Relaxed structures from a DFT study of these cases:
- HfCl4 adsorbed on a full inhibitor layer of (dimethylamino)trimethylsilane (bound by SiMe3(NMe2) + H* → SiC3H9* + C2H7N; 2.0 per nm²), less one molecule per cell, on β-Si3N4(0001) with 6.0 OH and 6.0 NH per nm²
- the reaction O-H* + HfCl4 → O-HfCl3* + HCl at a full inhibitor layer of (dimethylamino)trimethylsilane (bound by SiMe3(NMe2) + H* → SiC3H9* + C2H7N; 2.0 per nm²), less one molecule per cell, on β-Si3N4(0001) with 6.0 OH and 6.0 NH per nm²
- the reaction O-[C3H9Si]* + HfCl4 → O-HfCl3* + [C3H9Si]Cl at a full inhibitor layer of (dimethylamino)trimethylsilane (bound by SiMe3(NMe2) + H* → SiC3H9* + C2H7N; 2.0 per nm²), less one molecule per cell, on β-Si3N4(0001) with 6.0 OH and 6.0 NH per nm²
- the reaction O-[C3H9Si]* + HfCl4 → O-HfCl3* + [C3H9Si]Cl at a full inhibitor layer of (dimethylamino)trimethylsilane (bound by SiMe3(NMe2) + H* → SiC3H9* + C2H7N; 2.0 per nm²) on β-Si3N4(0001) with 6.0 OH and 6.0 NH per nm²
- the reaction O-H* + HfCl4 → O-HfCl3* + HCl at a full inhibitor layer of (dimethylamino)trimethylsilane (bound by SiMe3(NMe2) + H* → SiC3H9* + C2H7N; 2.0 per nm²) on β-Si3N4(0001) with 6.0 OH and 6.0 NH per nm²
- HfCl4 adsorbed on a full inhibitor layer of (dimethylamino)trimethylsilane (bound by SiMe3(NMe2) + H* → SiC3H9* + C2H7N; 2.0 per nm²) on β-Si3N4(0001) with 6.0 OH and 6.0 NH per nm²

They can include metastable forms and reference structures, such as a clean host or a free molecule. Learned potentials proposed many of the starting structures, and made any amorphous part.

A slab (C6Cl4H52HfN60O9Si47), relaxed in r2SCAN+rVV10 with the first 60 atoms held:
179
Lattice="13.1581 0 0 -6.5791 11.3953 0 0 0 27.5" pbc="T T F"
H 10.907 0.976 6
H 6.859 1.361 6
H 1.971 1.461 6
H 4.328 4.775 6
H 0.28 5.159 6
H 8.55 5.26 6
H -2.251 8.573 6
H 6.859 8.958 6
H 1.971 9.058 6
H 4.546 1.866 6.36
H -0.657 2.727 6.36
H 9.269 3.005 6.359
H -2.033 5.664 6.36
H 5.922 6.525 6.36
H 2.689 6.803 6.359
H 4.546 9.463 6.36
H -0.657 10.323 6.36
H -3.89 10.602 6.359
N 8.772 0 7.197
Si 10.487 0.212 7.197
Si 7.731 1.379 7.197
Si 1.52 2.207 7.197
N -0.203 2.392 7.197
N 4.609 2.426 7.197
N 8.752 2.779 7.197
N 2.193 3.798 7.197
Si 3.908 4.011 7.197
Si 1.152 5.177 7.197
Si 8.099 6.006 7.197
N -1.97 6.225 7.197
N 6.376 6.191 7.197
N 2.173 6.577 7.197
N -4.386 7.597 7.197
Si -2.672 7.809 7.197
Si 7.731 8.975 7.197
Si 1.52 9.804 7.197
N -0.203 9.989 7.197
N 4.609 10.023 7.197
N -4.406 10.375 7.197
N 4.386 0 8.649
N 10.985 1.02 8.649
N 1.97 1.372 8.649
N 6.783 1.406 8.649
Si 5.059 1.591 8.649
Si -1.152 2.42 8.649
Si 9.251 3.586 8.649
N -2.193 3.799 8.649
N 4.406 4.818 8.649
N 0.203 5.205 8.649
N 8.549 5.171 8.649
Si -1.52 5.389 8.649
Si 5.427 6.218 8.649
Si 2.672 7.384 8.649
N 4.386 7.597 8.649
N -2.173 8.617 8.649
N 1.97 8.969 8.649
N 6.782 9.003 8.649
Si 5.059 9.188 8.649
Si -1.152 10.017 8.649
Si -3.908 11.183 8.649
Si 10.49 0.207 10.102
Si 7.738 1.387 10.1
Si 1.507 2.206 10.095
N -0.218 2.404 10.098
N 4.621 2.414 10.105
N 8.76 2.791 10.096
N 2.188 3.799 10.114
Si 3.909 3.997 10.098
Si 1.154 5.18 10.094
Si 8.094 6.009 10.092
N -1.961 6.213 10.101
N 6.365 6.185 10.095
N 2.189 6.58 10.101
N -4.385 7.599 10.111
Si -2.667 7.802 10.104
Si 7.74 8.985 10.102
Si 1.507 9.809 10.093
N -0.216 9.984 10.098
N 4.616 10.009 10.109
N -4.396 10.387 10.097
N 2.192 11.393 10.108
N 10.955 1.036 11.542
N 1.98 1.384 11.533
N 0.211 5.237 11.549
N 8.555 5.185 11.532
Si 2.713 7.429 11.504
N 1.983 8.972 11.54
N 6.802 1.412 11.55
Si 5.086 1.58 11.571
Si -1.167 2.413 11.559
Si 9.238 3.6 11.56
N 4.368 4.823 11.551
Si -1.521 5.391 11.57
Si 5.431 6.193 11.558
N 4.406 7.59 11.644
N -2.172 8.597 11.557
N 6.807 8.999 11.559
Si 5.091 9.197 11.579
Si -1.152 9.997 11.57
Si -3.905 11.199 11.559
N 10.957 3.805 11.664
N -2.186 11.389 11.661
N -0.13 2.432 12.91
N 6.442 6.184 12.927
N -0.117 9.979 12.916
Si 10.495 0.236 13.017
Si 7.721 1.341 13.023
Si 1.549 2.201 13.001
N 4.602 2.462 12.96
N 8.727 2.74 12.968
Si 3.917 4.009 13.016
Si 1.098 5.064 13.014
Si 8.127 6.01 12.998
N -1.995 6.251 12.996
N 2.178 6.546 13.009
Si -2.672 7.839 13.035
Si 7.743 8.944 13.02
Si 1.564 9.827 13.004
N 4.596 10.073 12.959
N -4.411 10.33 12.953
N 8.798 0.001 13.102
N 2.208 3.793 13.12
N -4.371 7.585 13.136
H 9.497 2.675 13.632
H -2.498 5.629 13.632
H 3.023 6.343 13.565
H 1.731 7.279 13.601
H 4.336 1.867 13.741
H -3.671 10.311 13.651
H -0.614 2.583 13.786
H 5.939 6.392 13.781
H 5.106 9.771 13.788
H -0.579 10.224 13.783
H -0.591 5.789 14.167
H 1.758 0.474 14.334
O 10.964 1.102 14.298
O 2.028 1.404 14.336
H 8.411 4.249 14.258
O 4.32 4.925 14.29
O 0.191 5.228 14.34
O 8.658 5.187 14.304
O -2.203 8.729 14.299
O 1.872 8.885 14.308
O 6.835 1.237 14.381
O 6.82 9.098 14.36
H 6.281 1.965 14.691
H 2.753 8.829 14.71
H 6.465 8.343 14.849
Cl 4.427 7.582 15.683
H -1.47 3.562 15.885
Si 10.966 1.189 15.972
H 9.926 3.462 16.041
Si -2.256 8.781 15.976
H -4.578 9.697 16.055
H -3.364 10.994 16.095
H 8.564 0.6 16.195
H 0.267 1.052 16.242
Hf 4.547 5.099 16.226
H -3.514 6.647 16.192
H -0.401 10.423 16.161
H 6.118 10.835 16.213
H 0.209 8.767 16.265
Cl 4.792 2.714 16.414
C 10.87 3.008 16.357
H -1.771 6.381 16.356
C -3.598 9.983 16.444
H 3.011 10.578 16.446
C 9.503 0.257 16.635
C 12.566 0.464 16.573
C -2.591 7.064 16.602
C -0.613 9.423 16.554
Cl 6.697 5.52 17.09
H 10.954 3.178 17.433
Cl 2.583 5.245 17.477
H -3.685 10.043 17.532
H -0.611 9.502 17.645
H 9.435 0.386 17.718
H 12.587 0.436 17.665
H -2.686 7.065 17.69

A slab (C6H52N60O9Si47), relaxed in r2SCAN+rVV10 with the first 60 atoms held:
174
Lattice="13.1581 0 0 -6.5791 11.3953 0 0 0 25" pbc="T T F"
H 10.907 0.976 6
H 6.859 1.361 6
H 1.971 1.461 6
H 4.328 4.775 6
H 0.28 5.159 6
H 8.55 5.26 6
H -2.251 8.573 6
H 6.859 8.958 6
H 1.971 9.058 6
H 4.546 1.866 6.36
H -0.657 2.727 6.36
H 9.269 3.005 6.359
H -2.033 5.664 6.36
H 5.922 6.525 6.36
H 2.689 6.803 6.359
H 4.546 9.463 6.36
H -0.657 10.323 6.36
H -3.89 10.602 6.359
N 8.772 0 7.197
Si 10.487 0.212 7.197
Si 7.731 1.379 7.197
Si 1.52 2.207 7.197
N -0.203 2.392 7.197
N 4.609 2.426 7.197
N 8.752 2.779 7.197
N 2.193 3.798 7.197
Si 3.908 4.011 7.197
Si 1.152 5.177 7.197
Si 8.099 6.006 7.197
N -1.97 6.225 7.197
N 6.376 6.191 7.197
N 2.173 6.577 7.197
N -4.386 7.597 7.197
Si -2.672 7.809 7.197
Si 7.731 8.975 7.197
Si 1.52 9.804 7.197
N -0.203 9.989 7.197
N 4.609 10.023 7.197
N -4.406 10.375 7.197
N 4.386 0 8.649
N 10.985 1.02 8.649
N 1.97 1.372 8.649
N 6.783 1.406 8.649
Si 5.059 1.591 8.649
Si -1.152 2.42 8.649
Si 9.251 3.586 8.649
N -2.193 3.799 8.649
N 4.406 4.818 8.649
N 0.203 5.205 8.649
N 8.549 5.171 8.649
Si -1.52 5.389 8.649
Si 5.427 6.218 8.649
Si 2.672 7.384 8.649
N 4.386 7.597 8.649
N -2.173 8.617 8.649
N 1.97 8.969 8.649
N 6.782 9.003 8.649
Si 5.059 9.188 8.649
Si -1.152 10.017 8.649
Si -3.908 11.183 8.649
N 8.77 0.001 10.118
Si 10.49 0.2 10.101
Si 7.739 1.391 10.098
Si 1.507 2.208 10.095
N -0.219 2.393 10.099
N 4.616 2.411 10.102
N 8.763 2.791 10.096
N 2.191 3.799 10.122
Si 3.911 3.997 10.099
Si 1.158 5.189 10.099
Si 8.089 6.008 10.096
N -1.962 6.209 10.104
N 6.361 6.19 10.1
N 2.185 6.587 10.095
N 8.77 7.598 10.117
Si -2.669 7.796 10.101
Si 7.737 8.987 10.098
Si 1.508 9.807 10.094
N -0.219 9.987 10.098
N 4.617 10.008 10.103
N -4.395 10.386 10.095
N 1.976 1.382 11.537
N 6.797 1.425 11.547
N 8.555 5.184 11.538
N 1.976 8.98 11.535
N 6.796 9.022 11.549
N 10.979 1.002 11.555
Si 5.079 1.578 11.563
Si -1.159 2.4 11.566
Si 9.246 3.602 11.558
N 4.401 4.801 11.557
N 0.218 5.226 11.552
Si -1.503 5.383 11.569
Si 5.424 6.201 11.566
Si 2.671 7.401 11.552
N -2.179 8.596 11.555
Si 5.077 9.183 11.567
Si -1.158 9.993 11.565
Si -3.91 11.196 11.554
N 10.965 3.794 11.668
N 4.389 7.593 11.663
N -2.191 11.388 11.662
N -0.136 2.392 12.923
N 6.434 6.17 12.933
N -0.135 9.986 12.922
Si 10.479 0.233 13.023
Si 7.721 1.34 13.016
Si 1.542 2.207 13.003
N 4.574 2.44 12.977
N 8.743 2.727 12.957
Si 3.897 4.017 13.006
Si 1.146 5.143 13.017
Si 8.117 6.007 13.006
N -2 6.246 12.988
N 2.18 6.522 12.955
Si -2.682 7.826 13.021
Si 7.722 8.937 13.017
Si 1.544 9.808 13.001
N 4.577 10.047 12.984
N -4.405 10.32 12.956
N 8.776 7.587 13.149
N 2.2 3.789 13.162
N 2.2 11.388 13.153
H 4.081 1.813 13.614
H 9.511 2.659 13.621
H -2.491 5.619 13.627
H 2.966 6.441 13.597
H 4.09 9.42 13.626
H -3.626 10.236 13.607
H -0.59 2.693 13.776
H 5.972 6.43 13.796
H -0.586 10.3 13.771
H 1.873 0.413 14.187
H 6.014 1.972 14.201
H 8.414 4.232 14.233
H -0.564 5.77 14.194
H 1.871 8.012 14.181
H 6.004 9.562 14.184
O 10.95 1.125 14.293
O 6.75 1.346 14.329
O 2.07 1.361 14.305
O 4.372 4.91 14.315
O 0.189 5.169 14.34
O 8.643 5.173 14.316
O -2.213 8.719 14.293
O 2.064 8.96 14.304
O 6.755 8.958 14.33
H 3.856 4.703 15.101
Si 10.946 1.126 15.958
Si -2.219 8.716 15.958
H 0.231 1.543 16.131
H -0.667 3.062 16.131
H -3.071 6.397 16.14
H 0.222 9.142 16.135
H -4.658 9.169 16.149
H 3.509 10.205 16.145
H -0.679 10.657 16.126
H 8.51 1.594 16.153
H 9.454 3.092 16.203
H -3.725 10.672 16.198
H -1.303 6.431 16.292
H 5.276 10.235 16.294
C -0.678 2.029 16.493
C 9.431 2.046 16.527
C -3.741 9.627 16.525
C -0.689 9.626 16.494
C -2.226 6.954 16.557
C 4.355 10.76 16.559
H -0.623 2.072 17.584
H 9.38 2.055 17.619
H -2.316 6.919 17.645
H -3.793 9.638 17.617
H -0.636 9.675 17.585
H 4.267 10.728 17.648

A slab (C6H52N60O9Si47), relaxed in r2SCAN+rVV10 with the first 60 atoms held:
174
Lattice="13.1581 0 0 -6.5791 11.3953 0 0 0 25" pbc="T T F"
H 10.907 0.976 6
H 6.859 1.361 6
H 1.971 1.461 6
H 4.328 4.775 6
H 0.28 5.159 6
H 8.55 5.26 6
H -2.251 8.573 6
H 6.859 8.958 6
H 1.971 9.058 6
H 4.546 1.866 6.36
H -0.657 2.727 6.36
H 9.269 3.005 6.359
H -2.033 5.664 6.36
H 5.922 6.525 6.36
H 2.689 6.803 6.359
H 4.546 9.463 6.36
H -0.657 10.323 6.36
H -3.89 10.602 6.359
N 8.772 0 7.197
Si 10.487 0.212 7.197
Si 7.731 1.379 7.197
Si 1.52 2.207 7.197
N -0.203 2.392 7.197
N 4.609 2.426 7.197
N 8.752 2.779 7.197
N 2.193 3.798 7.197
Si 3.908 4.011 7.197
Si 1.152 5.177 7.197
Si 8.099 6.006 7.197
N -1.97 6.225 7.197
N 6.376 6.191 7.197
N 2.173 6.577 7.197
N -4.386 7.597 7.197
Si -2.672 7.809 7.197
Si 7.731 8.975 7.197
Si 1.52 9.804 7.197
N -0.203 9.989 7.197
N 4.609 10.023 7.197
N -4.406 10.375 7.197
N 4.386 0 8.649
N 10.985 1.02 8.649
N 1.97 1.372 8.649
N 6.783 1.406 8.649
Si 5.059 1.591 8.649
Si -1.152 2.42 8.649
Si 9.251 3.586 8.649
N -2.193 3.799 8.649
N 4.406 4.818 8.649
N 0.203 5.205 8.649
N 8.549 5.171 8.649
Si -1.52 5.389 8.649
Si 5.427 6.218 8.649
Si 2.672 7.384 8.649
N 4.386 7.597 8.649
N -2.173 8.617 8.649
N 1.97 8.969 8.649
N 6.782 9.003 8.649
Si 5.059 9.188 8.649
Si -1.152 10.017 8.649
Si -3.908 11.183 8.649
N 8.77 0.005 10.116
Si 10.489 0.206 10.099
Si 7.736 1.393 10.099
Si 1.51 2.211 10.096
N -0.219 2.39 10.097
N 4.616 2.407 10.1
N 8.763 2.792 10.098
N 2.196 3.799 10.118
Si 3.916 3.997 10.102
Si 1.158 5.185 10.1
Si 8.08 6.007 10.097
N -1.965 6.207 10.104
N 6.356 6.198 10.101
N 2.182 6.59 10.099
N 8.769 7.595 10.121
Si -2.668 7.795 10.101
Si 7.74 8.987 10.095
Si 1.513 9.808 10.097
N -0.217 9.982 10.101
N 4.618 10.015 10.098
N -4.392 10.386 10.097
N 1.971 1.382 11.539
N 6.795 1.431 11.55
N 0.215 5.195 11.545
N 8.518 5.173 11.549
N 1.995 8.992 11.543
N 6.798 9.028 11.546
N 10.983 1.006 11.554
Si 5.073 1.585 11.567
Si -1.153 2.407 11.566
Si 9.243 3.603 11.559
N 4.42 4.792 11.554
Si -1.496 5.381 11.568
Si 5.407 6.206 11.564
Si 2.662 7.394 11.565
N -2.182 8.596 11.557
Si 5.076 9.187 11.556
Si -1.157 9.992 11.566
Si -3.907 11.202 11.554
N 10.961 3.796 11.668
N 4.386 7.604 11.659
N -2.188 11.387 11.664
N -0.134 2.395 12.928
N 2.134 6.527 12.926
N -0.134 9.978 12.928
Si 10.479 0.234 13.014
Si 7.72 1.348 13.014
Si 1.55 2.217 13.008
N 4.574 2.447 12.973
N 8.748 2.734 12.967
Si 3.896 4.035 13.034
Si 1.148 5.146 13.021
Si 8.106 6.014 13.01
N -2.01 6.245 12.98
N 6.407 6.223 12.968
Si -2.685 7.823 13.021
Si 7.73 8.954 13.007
Si 1.546 9.811 12.992
N 4.583 10.048 12.981
N -4.403 10.329 12.96
N 8.777 0.002 13.137
N 2.203 3.795 13.161
N 8.767 7.591 13.155
H 4.103 1.826 13.632
H 9.532 2.644 13.61
H -2.476 5.615 13.633
H 6.092 6.927 13.634
H 4.073 9.411 13.593
H -3.63 10.254 13.618
H -0.565 2.795 13.752
H 2.568 6.817 13.793
H -0.591 10.302 13.77
H 5.985 9.553 14.143
H 1.846 0.428 14.214
H 6.026 1.957 14.246
H 8.446 4.21 14.175
H -0.546 5.79 14.207
O 10.938 1.103 14.304
O 6.774 1.343 14.346
O 2.07 1.37 14.311
O 0.175 5.149 14.334
H 5.298 5.177 14.254
O 8.613 5.162 14.312
O -2.22 8.713 14.296
O 6.733 8.944 14.306
O 2.106 8.963 14.298
O 4.389 4.854 14.352
H 2.136 9.5 15.098
Si 10.979 1.144 15.962
H -1.855 3.596 15.96
Si -2.241 8.686 15.959
H 8.716 0.137 16.148
H -3.231 6.413 16.111
H -4.636 9.305 16.139
H -0.504 10.465 16.127
H 0.286 1.306 16.161
H 9.59 3.2 16.155
H 0.203 8.835 16.179
H -3.607 10.747 16.187
H 6.341 11.017 16.203
H -1.469 6.355 16.299
C 10.604 2.903 16.436
C 12.669 0.634 16.535
C -2.369 6.926 16.546
C -0.636 9.45 16.515
C -3.693 9.707 16.518
H 3.419 10.325 16.472
C 3.106 11.364 16.625
H 10.694 3.047 17.516
H 12.72 0.64 17.628
H -2.48 6.892 17.634
H -0.591 9.511 17.605
H -3.755 9.726 17.61
H 9.55 0.098 17.702

A slab (C6Cl3H51HfN60O9Si47), relaxed in r2SCAN+rVV10 with the first 60 atoms held:
177
Lattice="13.1581 0 0 -6.5791 11.3953 0 0 0 27.5" pbc="T T F"
H 10.907 0.976 6
H 6.859 1.361 6
H 1.971 1.461 6
H 4.328 4.775 6
H 0.28 5.159 6
H 8.55 5.26 6
H -2.251 8.573 6
H 6.859 8.958 6
H 1.971 9.058 6
H 4.546 1.866 6.36
H -0.657 2.727 6.36
H 9.269 3.005 6.359
H -2.033 5.664 6.36
H 5.922 6.525 6.36
H 2.689 6.803 6.359
H 4.546 9.463 6.36
H -0.657 10.323 6.36
H -3.89 10.602 6.359
N 8.772 0 7.197
Si 10.487 0.212 7.197
Si 7.731 1.379 7.197
Si 1.52 2.207 7.197
N -0.203 2.392 7.197
N 4.609 2.426 7.197
N 8.752 2.779 7.197
N 2.193 3.798 7.197
Si 3.908 4.011 7.197
Si 1.152 5.177 7.197
Si 8.099 6.006 7.197
N -1.97 6.225 7.197
N 6.376 6.191 7.197
N 2.173 6.577 7.197
N -4.386 7.597 7.197
Si -2.672 7.809 7.197
Si 7.731 8.975 7.197
Si 1.52 9.804 7.197
N -0.203 9.989 7.197
N 4.609 10.023 7.197
N -4.406 10.375 7.197
N 4.386 0 8.649
N 10.985 1.02 8.649
N 1.97 1.372 8.649
N 6.783 1.406 8.649
Si 5.059 1.591 8.649
Si -1.152 2.42 8.649
Si 9.251 3.586 8.649
N -2.193 3.799 8.649
N 4.406 4.818 8.649
N 0.203 5.205 8.649
N 8.549 5.171 8.649
Si -1.52 5.389 8.649
Si 5.427 6.218 8.649
Si 2.672 7.384 8.649
N 4.386 7.597 8.649
N -2.173 8.617 8.649
N 1.97 8.969 8.649
N 6.782 9.003 8.649
Si 5.059 9.188 8.649
Si -1.152 10.017 8.649
Si -3.908 11.183 8.649
N 8.77 0.005 10.118
Si 10.49 0.204 10.1
Si 7.736 1.393 10.098
Si 1.507 2.208 10.095
N -0.22 2.388 10.098
N 4.617 2.412 10.102
N 8.763 2.792 10.097
N 2.194 3.798 10.116
Si 3.912 3.999 10.1
Si 1.156 5.184 10.098
Si 8.084 6.008 10.095
N -1.963 6.208 10.103
N 6.357 6.191 10.099
N 2.184 6.586 10.1
N 8.769 7.598 10.12
Si -2.669 7.796 10.101
Si 7.739 8.988 10.097
Si 1.513 9.807 10.096
N -0.216 9.985 10.1
N 4.619 10.014 10.099
N -4.392 10.386 10.096
N 1.971 1.382 11.537
N 0.211 5.185 11.54
N 8.538 5.181 11.54
N 1.994 8.991 11.543
N 6.8 9.029 11.548
N 10.981 1.004 11.555
N 6.796 1.432 11.55
Si 5.076 1.585 11.565
Si -1.158 2.405 11.565
Si 9.242 3.605 11.557
N 4.405 4.804 11.557
Si -1.5 5.379 11.566
Si 5.418 6.21 11.566
Si 2.668 7.395 11.563
N -2.179 8.597 11.556
Si 5.08 9.187 11.559
Si -1.158 9.995 11.563
Si -3.91 11.198 11.556
N 10.96 3.794 11.666
N 4.39 7.603 11.653
N -2.19 11.39 11.664
N -0.141 2.39 12.929
N 6.429 6.205 12.937
N 2.143 6.523 12.927
N -0.135 9.988 12.924
Si 10.481 0.233 13.018
Si 7.722 1.351 13.014
Si 1.54 2.21 13.002
N 4.573 2.449 12.978
N 8.745 2.735 12.963
Si 3.884 4.027 13.007
Si 1.143 5.15 13.011
Si 8.115 6.014 13.004
N -1.997 6.245 12.983
Si -2.677 7.824 13.022
Si 7.728 8.944 13.013
Si 1.543 9.819 12.986
N 4.583 10.047 12.982
N -4.405 10.326 12.959
N 8.778 0.004 13.139
N 2.193 3.792 13.141
N -4.38 7.592 13.151
H 4.081 1.826 13.618
H 9.52 2.664 13.619
H -2.478 5.619 13.629
H 4.089 9.408 13.605
H -3.634 10.255 13.62
H 6.027 6.702 13.724
H -0.582 2.754 13.764
H 2.346 6.991 13.804
H -0.593 10.308 13.767
H 1.852 0.436 14.231
H 6.02 1.951 14.226
H 8.425 4.234 14.219
H -0.538 5.794 14.213
H 6.002 9.553 14.173
O 10.938 1.103 14.307
O 6.771 1.344 14.344
O 2.074 1.38 14.309
O 0.199 5.171 14.345
O 8.648 5.177 14.305
O -2.206 8.712 14.297
O 2.093 8.947 14.277
O 6.75 8.945 14.323
O 4.38 4.802 14.373
H 2.102 9.426 15.113
Si 10.956 1.142 15.967
H -1.956 3.606 15.96
Si -2.243 8.699 15.96
H 8.714 0.094 16.133
H -4.578 9.521 16.096
H -0.369 10.333 16.134
H 0.261 1.357 16.185
H 9.504 3.155 16.173
Hf 4.36 5.038 16.243
H -3.427 6.522 16.151
H 0.207 8.652 16.212
H -3.431 10.872 16.164
H 6.346 11.059 16.226
H -1.677 6.312 16.305
C 10.53 2.889 16.442
C -0.586 9.335 16.528
C -3.611 9.843 16.492
H 3.433 10.299 16.454
C 12.653 0.672 16.554
C -2.517 6.963 16.565
C 3.105 11.331 16.614
Cl 3.501 7.162 16.671
Cl 6.542 4.86 16.999
Cl 3.051 3.373 17.173
H 10.626 3.035 17.521
H 12.695 0.681 17.646
H -0.55 9.404 17.619
H -3.695 9.867 17.582
H 9.54 0.056 17.69
H -2.606 6.948 17.655

A slab (C6H52N60O9Si47), relaxed in r2SCAN+rVV10 with the first 60 atoms held:
174
Lattice="13.1581 0 0 -6.5791 11.3953 0 0 0 25" pbc="T T F"
H 10.907 0.976 6
H 6.859 1.361 6
H 1.971 1.461 6
H 4.328 4.775 6
H 0.28 5.159 6
H 8.55 5.26 6
H -2.251 8.573 6
H 6.859 8.958 6
H 1.971 9.058 6
H 4.546 1.866 6.36
H -0.657 2.727 6.36
H 9.269 3.005 6.359
H -2.033 5.664 6.36
H 5.922 6.525 6.36
H 2.689 6.803 6.359
H 4.546 9.463 6.36
H -0.657 10.323 6.36
H -3.89 10.602 6.359
N 8.772 0 7.197
Si 10.487 0.212 7.197
Si 7.731 1.379 7.197
Si 1.52 2.207 7.197
N -0.203 2.392 7.197
N 4.609 2.426 7.197
N 8.752 2.779 7.197
N 2.193 3.798 7.197
Si 3.908 4.011 7.197
Si 1.152 5.177 7.197
Si 8.099 6.006 7.197
N -1.97 6.225 7.197
N 6.376 6.191 7.197
N 2.173 6.577 7.197
N -4.386 7.597 7.197
Si -2.672 7.809 7.197
Si 7.731 8.975 7.197
Si 1.52 9.804 7.197
N -0.203 9.989 7.197
N 4.609 10.023 7.197
N -4.406 10.375 7.197
N 4.386 0 8.649
N 10.985 1.02 8.649
N 1.97 1.372 8.649
N 6.783 1.406 8.649
Si 5.059 1.591 8.649
Si -1.152 2.42 8.649
Si 9.251 3.586 8.649
N -2.193 3.799 8.649
N 4.406 4.818 8.649
N 0.203 5.205 8.649
N 8.549 5.171 8.649
Si -1.52 5.389 8.649
Si 5.427 6.218 8.649
Si 2.672 7.384 8.649
N 4.386 7.597 8.649
N -2.173 8.617 8.649
N 1.97 8.969 8.649
N 6.782 9.003 8.649
Si 5.059 9.188 8.649
Si -1.152 10.017 8.649
Si -3.908 11.183 8.649
N 8.77 0.001 10.119
Si 10.49 0.199 10.102
Si 7.739 1.391 10.098
Si 1.507 2.209 10.096
N -0.219 2.392 10.099
N 4.618 2.412 10.103
N 8.763 2.791 10.097
N 2.191 3.8 10.121
Si 3.911 3.998 10.1
Si 1.158 5.189 10.099
Si 8.089 6.008 10.097
N -1.961 6.209 10.104
N 6.36 6.19 10.101
N 2.184 6.588 10.096
N -4.388 7.599 10.115
Si -2.668 7.796 10.102
Si 7.737 8.987 10.099
Si 1.507 9.806 10.096
N -0.219 9.986 10.098
N 4.617 10.008 10.104
N -4.395 10.387 10.095
N 1.975 1.382 11.537
N 6.798 1.425 11.548
N 8.555 5.184 11.539
N 1.97 8.979 11.539
N 10.98 1.001 11.555
Si 5.08 1.58 11.564
Si -1.16 2.4 11.565
Si 9.245 3.602 11.558
N 4.402 4.8 11.558
N 0.219 5.224 11.552
Si -1.502 5.381 11.57
Si 5.422 6.202 11.569
Si 2.668 7.4 11.556
N -2.175 8.594 11.557
N 6.797 9.023 11.552
Si 5.077 9.183 11.571
Si -1.158 9.994 11.566
Si -3.908 11.197 11.554
N 10.965 3.794 11.667
N 4.386 7.594 11.666
N -2.19 11.389 11.662
N -0.135 2.393 12.922
N 6.434 6.17 12.934
N -0.137 9.997 12.926
Si 10.482 0.234 13.025
Si 7.724 1.34 13.015
Si 1.542 2.205 13.004
N 4.578 2.442 12.979
N 8.742 2.729 12.957
Si 3.897 4.016 13.009
Si 1.144 5.138 13.019
Si 8.117 6.008 13.007
N -1.997 6.243 12.99
N 2.174 6.521 12.957
Si -2.681 7.822 13.023
Si 7.726 8.939 13.019
Si 1.543 9.811 13.004
N 4.58 10.047 12.988
N -4.399 10.322 12.956
N 8.776 7.587 13.139
N 2.201 3.786 13.165
N 2.203 11.388 13.153
H 4.095 1.812 13.622
H 9.505 2.67 13.627
H -2.49 5.615 13.625
H 2.953 6.45 13.608
H 4.095 9.421 13.632
H -3.616 10.236 13.6
H -0.59 2.698 13.773
H 5.969 6.414 13.799
H -0.58 10.365 13.758
H 1.871 0.409 14.178
H 6.023 1.966 14.218
H -0.558 5.77 14.2
H 1.852 8.023 14.207
H 6.016 9.567 14.197
O 10.952 1.13 14.293
O 6.758 1.338 14.333
O 2.064 1.357 14.305
H 8.398 4.243 14.257
O 4.377 4.914 14.312
O 0.185 5.156 14.339
O 8.642 5.181 14.322
O -2.224 8.708 14.299
O 2.06 8.968 14.311
O 6.772 8.971 14.342
H 3.895 4.692 15.114
Si 10.959 1.151 15.957
Si -2.192 8.78 15.961
H -3.078 11.107 16.01
H -1.31 11.108 15.957
H 0.24 1.589 16.123
H -0.665 3.103 16.105
H 0.248 8.445 16.1
H 3.564 10.216 16.146
H 8.518 1.604 16.154
H 9.456 3.106 16.184
H -3.75 6.889 16.331
H -0.593 6.905 16.32
H -4.62 8.418 16.307
H 5.327 10.282 16.335
C -2.183 10.597 16.376
C -0.671 2.074 16.48
C 9.439 2.065 16.521
C -3.7 7.935 16.645
C -0.626 7.972 16.554
C 4.389 10.791 16.576
H -2.152 10.742 17.459
H -0.615 2.128 17.57
H 9.388 2.088 17.613
H -0.531 8.07 17.639
H -3.687 7.957 17.738
H 4.275 10.764 17.663
